Relaxed structures: R32 Ni3S2(10-11) on Fm-3m Cu(100)

2 cells of Ni3S2(10-11) on 5 of Cu(100), with [10-1-2] along [01-3]; the film is strained by −0.3% and −1.2% in the plane and +0.9% along its normal. The learned potential PET-MAD placed the film on the substrate, for up to three pairs of terminations. DFT then relaxed up to 6 Å on each side of the interface, with the rest of the substrate held and the rest of the film rigid, and the same atoms of each slab alone.

The strained slab of R32 Ni3S2(10-11) alone (18 Ni and 12 S atoms), relaxed in r2SCAN+rVV10:
30
Lattice="2.5239 5.0479 0 -5.0479 2.5239 0 0 0 24" pbc="T T F"
S -4.114 2.39 6.898
S -0.328 3.652 6.898
Ni -0.497 1.491 7.045
Ni -1.759 5.277 7.045
Ni -2.239 3.072 7.924
Ni 1.547 4.335 7.924
S -1.594 1.184 8.952
Ni -0.002 2.798 9.022
S -2.856 4.97 8.952
Ni -1.264 6.584 9.022
Ni -0.666 1.459 10.968
S -4.143 2.417 11.008
S -0.357 3.679 11.008
Ni -1.928 5.245 10.968
Ni -2.271 3.049 12.002
Ni 1.515 4.311 12.002
S -1.628 1.137 12.996
Ni -0.037 2.715 13.035
S -2.889 4.923 12.996
Ni -1.299 6.501 13.035
Ni -0.719 1.374 14.985
S -4.163 2.346 15.042
S -0.377 3.608 15.042
Ni -1.981 5.16 14.985
Ni -2.27 3.002 16.082
Ni 1.516 4.263 16.082
Ni 0.04 2.561 16.962
Ni -1.222 6.347 16.962
S -1.592 1.127 17.084
S -2.854 4.913 17.084
